Relaxed structures: Fm-3m Al(100) on Fm-3m YP(100)

2 cells of Al(100) on 1 of YP(100), with [010] along [011]; the film is strained by +0.8% and +0.8% in the plane and −0.8% along its normal. The learned potential PET-MAD placed the film on the substrate, for up to three pairs of terminations. DFT then relaxed up to 6 Å on each side of the interface, with the rest of the substrate held and the rest of the film rigid, and the same atoms of each slab alone.

The interface (Al12P5Y5), relaxed in r2SCAN+rVV10:
22
Lattice="4.009 0 0 0 4.009 0 0 0 38.4" pbc="T T F"
P 2.005 2.008 7.12
Y 4.008 0.004 7.239
P 4.006 0.002 9.993
Y 2.004 2.006 9.967
Y 0 0 12.812
P 2.005 2.005 12.812
Y 2.007 2.002 15.619
P 0.002 4.006 15.66
Y 0.002 4.006 18.395
P 2.008 2 18.555
Al 2.031 1.977 20.982
Al 0.024 3.984 21.436
Al 0.026 1.979 23.225
Al 2.029 3.982 23.225
Al 2.03 1.978 25.177
Al 0.026 3.983 25.24
Al 0.025 1.979 27.286
Al 2.029 3.983 27.286
Al 2.029 1.978 29.287
Al 0.025 3.982 29.287
Al 0.026 1.976 31.304
Al 2.03 3.981 31.304

The strained slab of Fm-3m Al(100) alone (Al12), relaxed in r2SCAN+rVV10:
12
Lattice="4.009 0 0 0 4.009 0 0 0 24" pbc="T T F"
Al 2.031 1.978 6.921
Al 0.027 3.982 6.921
Al 0.026 1.978 8.922
Al 2.031 3.982 8.922
Al 2.031 1.978 10.916
Al 0.026 3.982 10.916
Al 0.026 1.978 13.004
Al 2.031 3.982 13.004
Al 2.031 1.977 15.004
Al 0.026 3.981 15.004
Al 0.027 1.975 17.021
Al 2.032 3.98 17.021
